Relaxed structures: I41/amd TiO2(112) on Cmc21 Ca3Ti2O7(100)

1 cell of TiO2(112) on 1 of Ca3Ti2O7(100), with [1-10] along [010]; the film is strained by +0.9% and −0.4% in the plane and −0.2% along its normal. The learned potential PET-MAD placed the film on the substrate, for up to three pairs of terminations. DFT then relaxed up to 6 Å on each side of the interface, with the rest of the substrate held and the rest of the film rigid, and the same atoms of each slab alone.

The interface (12 Ca, 60 O and 24 Ti atoms), relaxed in r2SCAN+rVV10:
96
Lattice="5.3996 0 0 0 5.4357 0 0 0 50.4" pbc="T T F"
O 3.705 0.065 6.726
O 1.698 2.784 6.725
Ca 1.457 0.459 6.937
Ca 3.951 3.181 6.937
O 5.151 1.801 8.348
O 0.252 4.52 8.349
Ti 4.054 0.261 8.581
Ti 1.35 2.978 8.579
O 2.455 1.294 8.882
O 2.946 4.013 8.883
Ca 1.363 0.009 10.544
O 4.432 0.291 10.529
Ca 4.04 2.73 10.544
O 0.969 3.008 10.529
O 2.491 1.343 12.153
O 2.909 4.061 12.153
Ti 4.052 0.228 12.448
Ti 1.348 2.946 12.448
O 5.189 1.768 12.686
O 0.211 4.486 12.686
Ca 1.393 0.407 14.16
Ca 4.006 3.125 14.16
O 3.713 0.103 14.354
O 1.687 2.821 14.354
O 1.013 0.103 16.387
O 4.387 2.821 16.387
Ca 4.093 0.407 16.581
Ca 1.306 3.125 16.581
O 2.489 1.768 18.055
O 2.911 4.486 18.055
Ti 1.352 0.228 18.293
Ti 4.048 2.946 18.293
O 5.191 1.343 18.588
O 0.209 4.061 18.588
O 1.74 0.308 20.207
Ca 1.287 2.679 20.248
O 3.616 2.991 20.227
Ca 4.066 0.042 20.258
O 0.194 4.029 21.82
O 5.194 1.389 21.889
Ti 4.023 2.953 21.996
Ti 1.337 0.199 22.263
O 2.977 4.482 22.427
O 2.555 1.791 22.507
Ca 4.064 0.515 23.983
O 0.891 5.419 23.953
Ca 1.447 3.158 24.111
O 4.788 2.571 24.808
O 3.142 4.448 25.398
O 2.428 1.707 25.565
Ti 3.808 2.844 26.305
Ti 2.448 0.198 26.691
O 3.813 1.056 27.467
O 2.48 3.818 27.623
O 5.168 3.091 27.71
O 0.939 0.357 27.757
Ti 1.064 4.068 28.747
Ti 5.083 1.404 28.873
O 1.024 2.376 29.775
O 5.063 5.137 29.777
O 3.712 1.745 30.148
O 2.334 4.452 30.22
Ti 3.725 0.004 31.141
Ti 2.371 2.721 31.14
O 2.381 1.004 32.119
O 3.715 3.72 32.117
O 5.078 0.313 32.494
O 1.013 3.028 32.492
Ti 1.026 1.31 33.469
Ti 5.07 4.028 33.468
O 5.08 2.31 34.447
O 1.016 5.027 34.445
O 2.378 1.62 34.822
O 3.713 4.335 34.82
Ti 3.725 2.617 35.797
Ti 2.371 5.334 35.797
O 3.715 0.897 36.773
O 2.381 3.617 36.775
O 1.013 0.206 37.148
O 5.078 2.926 37.151
Ti 5.07 1.205 38.125
Ti 1.026 3.924 38.126
O 1.049 2.211 39.083
O 5.044 4.929 39.083
O 3.732 1.571 39.465
O 2.358 4.291 39.469
Ti 2.451 2.552 40.432
Ti 3.644 5.271 40.432
O 2.382 0.89 41.466
O 3.712 3.607 41.467
O 5.019 0.257 41.697
O 1.075 2.973 41.697
Ti 0.811 1.099 42.701
Ti 5.281 3.817 42.698
O 5.161 2.306 43.688
O 0.931 5.022 43.688

The strained slab of I41/amd TiO2(112) alone (32 O and 16 Ti atoms), relaxed in r2SCAN+rVV10:
48
Lattice="5.3996 0 0 0 5.4357 0 0 0 32" pbc="T T F"
O 2.463 1.679 6.94
O 3.612 4.396 6.939
Ti 2.562 0.164 7.919
Ti 3.514 2.882 7.92
O 3.746 0.992 8.944
O 2.331 3.71 8.945
O 0.99 0.356 9.148
O 5.087 3.074 9.148
Ti 5.126 1.429 10.194
Ti 0.952 4.146 10.196
O 1.021 2.399 11.164
O 5.056 5.117 11.165
O 3.739 1.757 11.546
O 2.338 4.476 11.547
Ti 3.717 0.038 12.508
Ti 2.362 2.756 12.508
O 2.373 1.038 13.486
O 3.707 3.755 13.484
O 5.07 0.347 13.862
O 1.005 3.063 13.859
Ti 1.017 1.345 14.837
Ti 5.062 4.062 14.836
O 5.072 2.345 15.815
O 1.007 5.061 15.812
O 2.37 1.654 16.19
O 3.705 4.369 16.187
Ti 3.717 2.652 17.165
Ti 2.362 5.369 17.164
O 3.707 0.932 18.141
O 2.373 3.651 18.143
O 1.005 0.24 18.516
O 5.07 2.961 18.518
Ti 5.062 1.24 19.492
Ti 1.017 3.958 19.493
O 1.041 2.245 20.451
O 5.035 4.964 20.451
O 3.724 1.606 20.832
O 2.349 4.326 20.837
Ti 2.443 2.586 21.8
Ti 3.636 5.306 21.8
O 2.374 0.924 22.834
O 3.704 3.641 22.834
O 5.011 0.291 23.065
O 1.067 3.007 23.065
Ti 0.803 1.133 24.068
Ti 5.273 3.851 24.065
O 5.153 2.34 25.056
O 0.923 5.056 25.055
